Relaxed structures from a DFT study of an uncharged 180° domain wall in a CuInP2S6-type monolayer of CuInP2S6; at +4% biaxial strain, started between two rows of mobile ions

They can include metastable forms, forms that only their symmetry keeps from distorting, and reference structures, such as a clean host or a free molecule. Many lattices were held, and may come from another functional.

A free-standing sheet (2 Cu, 2 In, 4 P and 12 S atoms), relaxed in r2SCAN+rVV10:
20
Lattice="5.482 -3.165 0 10.964 6.3301 0 0 0 18" pbc="T T F"
S 14.725 2.307 7.177
S 12.628 5.328 7.244
S 5.572 -1.098 7.311
S 11.028 1.879 7.37
S 7.154 2.038 7.43
S 9.188 -0.934 7.46
Cu 3.638 0.004 7.611
P 5.434 -3.109 7.813
P 5.534 3.108 7.967
In 12.833 3.124 8.867
In 7.253 0.016 9.133
P 16.371 3.182 10.033
P 5.555 3.152 10.187
Cu 9.149 3.153 10.389
S 11.043 4.325 10.54
S 7.077 -2.171 10.63
S 14.634 4.049 10.57
S 12.709 1.112 10.689
S 9.264 0.94 10.755
S 5.599 1.245 10.823

A free-standing sheet (2 Cu, 2 In, 4 P and 12 S atoms), relaxed in r2SCAN+rVV10:
20
Lattice="5.482 -3.165 0 10.964 6.3301 0 0 0 18" pbc="T T F"
S 5.499 -1.205 7.344
S 9.258 -0.965 7.344
S 10.981 1.96 7.344
S 7.171 2.171 7.344
S 14.74 2.2 7.344
S 12.653 5.336 7.344
P 0 0 7.863
P 5.482 3.165 7.863
In 7.309 0 8.795
In 12.791 3.165 8.795
P 0 0 10.081
P 5.482 3.165 10.081
Cu 3.655 0 10.348
Cu 9.137 3.165 10.348
S 7.168 -2.098 10.656
S 9.197 0.927 10.656
S 12.65 1.067 10.656
S 5.563 1.171 10.656
S 14.679 4.092 10.656
S 11.045 4.336 10.656

A free-standing sheet (4 Cu, 4 In, 8 P and 24 S atoms), relaxed in r2SCAN+rVV10:
40
Lattice="5.482 -3.165 0 21.928 12.6601 0 0 0 18" pbc="T T F"
S 20.243 5.548 7.108
S 18.14 8.545 7.238
S 10.987 1.822 7.317
S 14.766 2.215 7.259
S 16.559 5.11 7.276
S 12.671 5.283 7.28
S 5.527 -1.172 7.389
S 7.112 1.98 7.434
S 22.056 8.458 7.377
S 25.614 8.612 7.392
S 23.573 11.592 7.405
S 9.156 -0.988 7.528
Cu 20.109 9.549 7.615
Cu 3.616 -0.043 7.73
P 11 6.312 7.804
P 21.907 6.425 7.81
P 5.507 3.075 7.972
P 27.383 9.506 7.976
In 12.805 3.13 8.744
In 18.328 6.285 8.812
In 7.243 0.025 9.188
In 23.719 9.489 9.256
P 10.987 6.312 10.024
P 21.838 6.307 10.028
P 5.449 -3.143 10.196
P 5.575 3.195 10.19
Cu 14.601 6.275 10.27
Cu 9.18 3.199 10.385
S 16.495 7.435 10.472
S 12.743 1.174 10.623
S 14.698 4.055 10.595
S 18.149 4.2 10.611
S 11.097 4.333 10.608
S 20.087 7.149 10.566
S 7.11 -2.095 10.724
S 23.495 7.261 10.683
S 25.65 10.45 10.72
S 21.945 10.73 10.741
S 9.294 0.992 10.762
S 5.647 1.315 10.892

A free-standing sheet (4 Cu, 4 In, 8 P and 24 S atoms), relaxed in r2SCAN+rVV10:
40
Lattice="5.482 -3.165 0 21.928 12.6601 0 0 0 18" pbc="T T F"
S 5.499 -1.205 7.344
S 9.258 -0.965 7.344
S 10.981 1.96 7.344
S 7.171 2.171 7.344
S 14.74 2.2 7.344
S 16.463 5.125 7.344
S 12.653 5.336 7.344
S 20.222 5.365 7.344
S 21.945 8.29 7.344
S 18.135 8.501 7.344
S 25.704 8.53 7.344
S 23.617 11.666 7.344
P 0 0 7.863
P 5.482 3.165 7.863
P 10.964 6.33 7.863
P 16.446 9.495 7.863
In 7.309 0 8.795
In 12.791 3.165 8.795
In 18.273 6.33 8.795
In 23.755 9.495 8.795
P 0 0 10.081
P 5.482 3.165 10.081
P 10.964 6.33 10.081
P 16.446 9.495 10.081
Cu 3.655 0 10.348
Cu 9.137 3.165 10.348
Cu 14.619 6.33 10.348
Cu 20.101 9.495 10.348
S 7.168 -2.098 10.656
S 9.197 0.927 10.656
S 12.65 1.067 10.656
S 5.563 1.171 10.656
S 14.679 4.092 10.656
S 18.132 4.232 10.656
S 11.045 4.336 10.656
S 20.161 7.257 10.656
S 23.614 7.397 10.656
S 16.527 7.501 10.656
S 25.643 10.422 10.656
S 22.009 10.666 10.656

A free-standing sheet (2 Cu, 2 In, 4 P and 12 S atoms), relaxed in PBEsol:
20
Lattice="5.4475 -3.1451 0 10.8951 6.2903 0 0 0 18" pbc="T T F"
S 14.619 2.297 7.152
S 12.561 5.287 7.227
S 5.546 -1.062 7.308
S 10.947 1.874 7.366
S 7.121 2.007 7.432
S 9.11 -0.933 7.462
Cu 3.614 0.003 7.596
P 5.4 -3.081 7.804
P 5.498 3.081 7.971
In 12.753 3.102 8.849
In 7.205 0.015 9.151
P 16.262 3.157 10.029
P 5.527 3.136 10.196
Cu 9.091 3.132 10.404
S 10.98 4.277 10.538
S 7.044 -2.163 10.634
S 14.521 4.025 10.568
S 12.65 1.127 10.692
S 9.193 0.941 10.773
S 5.574 1.228 10.848

A free-standing sheet (2 Cu, 2 In, 4 P and 12 S atoms), relaxed in PBEsol:
20
Lattice="5.4475 -3.1451 0 10.8951 6.2903 0 0 0 18" pbc="T T F"
S 5.448 -1.18 7.341
S 1.702 -0.983 7.341
S 9.193 -0.982 7.341
S 10.896 1.965 7.341
S 7.149 2.162 7.341
S 14.64 2.163 7.341
P 0 0 7.857
P 5.448 3.145 7.857
In 7.263 0 8.792
In 12.711 3.145 8.792
P 0 0 10.079
P 5.448 3.145 10.079
Cu 3.632 0 10.358
Cu 9.079 3.145 10.358
S 7.139 -2.073 10.659
S 9.121 0.928 10.659
S 5.531 1.144 10.659
S 12.586 1.073 10.659
S 14.568 4.074 10.659
S 10.978 4.289 10.659

A free-standing sheet (4 Cu, 4 In, 8 P and 24 S atoms), relaxed in PBEsol:
40
Lattice="5.4475 -3.1451 0 21.7902 12.5806 0 0 0 18" pbc="T T F"
S 20.104 5.526 7.074
S 14.665 2.178 7.241
S 18.041 8.489 7.218
S 10.903 1.816 7.318
S 16.447 5.088 7.253
S 12.613 5.247 7.263
S 5.5 -1.143 7.401
S 7.075 1.945 7.439
S 21.925 8.439 7.373
S 25.432 8.561 7.397
S 23.436 11.501 7.415
S 9.076 -0.993 7.541
Cu 19.984 9.498 7.599
Cu 3.591 -0.05 7.731
P 10.932 6.268 7.786
P 21.771 6.398 7.796
P 5.469 3.046 7.983
P 27.21 9.448 7.99
In 12.725 3.107 8.726
In 18.214 6.243 8.786
In 7.195 0.024 9.214
In 23.566 9.429 9.274
P 10.92 6.273 10.01
P 21.694 6.26 10.017
P 5.41 -3.124 10.214
P 5.55 3.182 10.204
Cu 14.504 6.23 10.269
Cu 9.129 3.184 10.401
S 16.392 7.364 10.459
S 12.688 1.191 10.627
S 14.585 4.031 10.585
S 18.051 4.191 10.599
S 11.041 4.289 10.603
S 19.937 7.1 10.561
S 7.078 -2.083 10.747
S 23.358 7.205 10.682
S 25.475 10.402 10.737
S 9.227 0.998 10.782
S 21.792 10.645 10.759
S 5.628 1.303 10.926

A free-standing sheet (4 Cu, 4 In, 8 P and 24 S atoms), relaxed in PBEsol:
40
Lattice="5.4475 -3.1451 0 21.7902 12.5806 0 0 0 18" pbc="T T F"
S 5.448 -1.18 7.341
S 1.702 -0.983 7.341
S 9.193 -0.982 7.341
S 10.896 1.965 7.341
S 7.149 2.162 7.341
S 14.64 2.163 7.341
S 16.343 5.111 7.341
S 12.597 5.307 7.341
S 20.088 5.308 7.341
S 21.791 8.256 7.341
S 18.044 8.452 7.341
S 25.535 8.453 7.341
P 0 0 7.857
P 5.448 3.145 7.857
P 10.895 6.29 7.857
P 16.343 9.435 7.857
In 7.263 0 8.792
In 12.711 3.145 8.792
In 18.158 6.29 8.792
In 23.606 9.435 8.792
P 0 0 10.079
P 5.448 3.145 10.079
P 10.895 6.29 10.079
P 16.343 9.435 10.079
Cu 3.632 0 10.358
Cu 9.079 3.145 10.358
Cu 14.527 6.29 10.358
Cu 19.974 9.435 10.358
S 7.139 -2.073 10.659
S 9.121 0.928 10.659
S 5.531 1.144 10.659
S 12.586 1.073 10.659
S 14.568 4.074 10.659
S 18.034 4.218 10.659
S 10.978 4.289 10.659
S 20.016 7.219 10.659
S 16.426 7.434 10.659
S 23.481 7.363 10.659
S 25.463 10.364 10.659
S 21.873 10.58 10.659

A free-standing sheet (2 Cu, 2 In, 4 P and 12 S atoms), relaxed in LDA:
20
Lattice="5.3909 -3.1125 0 10.7819 6.2249 0 0 0 18" pbc="T T F"
S 14.459 2.236 7.188
S 12.443 5.216 7.242
S 5.49 -1.05 7.313
S 10.805 1.886 7.393
S 7.074 2.01 7.448
S 9.009 -0.927 7.46
Cu 3.58 0.001 7.603
P 5.346 -3.06 7.816
P 5.44 3.06 7.971
In 12.618 3.073 8.861
In 7.134 0.014 9.139
P 16.103 3.129 10.029
P 5.459 3.099 10.184
Cu 8.993 3.101 10.397
S 10.865 4.226 10.54
S 7.012 -2.149 10.607
S 14.377 4.019 10.552
S 12.519 1.117 10.686
S 9.078 0.934 10.758
S 5.489 1.19 10.812

A free-standing sheet (2 Cu, 2 In, 4 P and 12 S atoms), relaxed in LDA:
20
Lattice="5.3909 -3.1125 0 10.7819 6.2249 0 0 0 18" pbc="T T F"
S 5.354 -1.15 7.361
S 1.718 -0.949 7.361
S 10.745 1.963 7.361
S 3.71 2.099 7.361
S 7.109 2.163 7.361
S 9.101 5.212 7.361
P 0 0 7.862
P 5.391 3.112 7.862
In 7.188 0 8.779
In 12.579 3.112 8.779
P 0 0 10.071
P 5.391 3.112 10.071
Cu 3.594 0 10.348
Cu 8.985 3.112 10.348
S 7.074 -2.038 10.639
S 9.009 0.92 10.639
S 5.48 1.117 10.639
S 12.465 1.075 10.639
S 14.4 4.033 10.639
S 10.871 4.23 10.639

A free-standing sheet (4 Cu, 4 In, 8 P and 24 S atoms), relaxed in LDA:
40
Lattice="5.3909 -3.1125 0 21.5638 12.4499 0 0 0 18" pbc="T T F"
S 19.878 5.42 7.118
S 17.86 8.381 7.231
S 16.236 5.047 7.3
S 9.131 5.214 7.3
S 12.525 5.222 7.32
S 5.453 -1.114 7.388
S 10.759 1.839 7.36
S 21.691 8.346 7.368
S 25.153 8.472 7.383
S 23.204 11.37 7.402
S 8.98 -0.979 7.53
S 7.034 1.958 7.452
Cu 19.773 9.399 7.593
Cu 3.557 -0.047 7.715
P 10.82 6.2 7.823
P 21.539 6.316 7.805
P 5.365 -3.099 7.966
P 5.415 3.03 7.985
In 12.598 3.076 8.744
In 18.019 6.182 8.804
In 7.127 0.021 9.196
In 23.32 9.336 9.256
P 10.807 6.209 10.034
P 21.481 6.205 10.015
P 5.482 3.137 10.195
P 26.914 9.358 10.177
Cu 14.354 6.17 10.285
Cu 9.035 3.149 10.407
S 19.742 7.071 10.548
S 16.226 7.287 10.47
S 12.555 1.171 10.632
S 14.417 3.993 10.598
S 10.933 4.232 10.617
S 17.873 4.165 10.612
S 17.776 10.237 10.641
S 3.651 -2.105 10.68
S 7.035 -2.091 10.7
S 21.514 10.514 10.7
S 9.11 0.982 10.769
S 5.537 1.25 10.882

A free-standing sheet (4 Cu, 4 In, 8 P and 24 S atoms), relaxed in LDA:
40
Lattice="5.3909 -3.1125 0 21.5638 12.4499 0 0 0 18" pbc="T T F"
S 5.354 -1.15 7.361
S 1.718 -0.949 7.361
S 10.745 1.963 7.361
S 3.71 2.099 7.361
S 7.109 2.163 7.361
S 16.136 5.075 7.361
S 9.101 5.212 7.361
S 12.5 5.276 7.361
S 21.527 8.187 7.361
S 14.492 8.324 7.361
S 17.891 8.388 7.361
S 19.883 11.436 7.361
P 0 0 7.862
P 5.391 3.112 7.862
P 10.782 6.225 7.862
P 16.173 9.337 7.862
In 7.188 0 8.779
In 12.579 3.112 8.779
In 17.97 6.225 8.779
In 23.361 9.337 8.779
P 0 0 10.071
P 5.391 3.112 10.071
P 10.782 6.225 10.071
P 16.173 9.337 10.071
Cu 3.594 0 10.348
Cu 8.985 3.112 10.348
Cu 14.376 6.225 10.348
Cu 19.767 9.337 10.348
S 7.074 -2.038 10.639
S 9.009 0.92 10.639
S 5.48 1.117 10.639
S 12.465 1.075 10.639
S 14.4 4.033 10.639
S 10.871 4.23 10.639
S 17.856 4.187 10.639
S 19.791 7.145 10.639
S 16.262 7.342 10.639
S 23.247 7.3 10.639
S 25.182 10.258 10.639
S 21.653 10.455 10.639
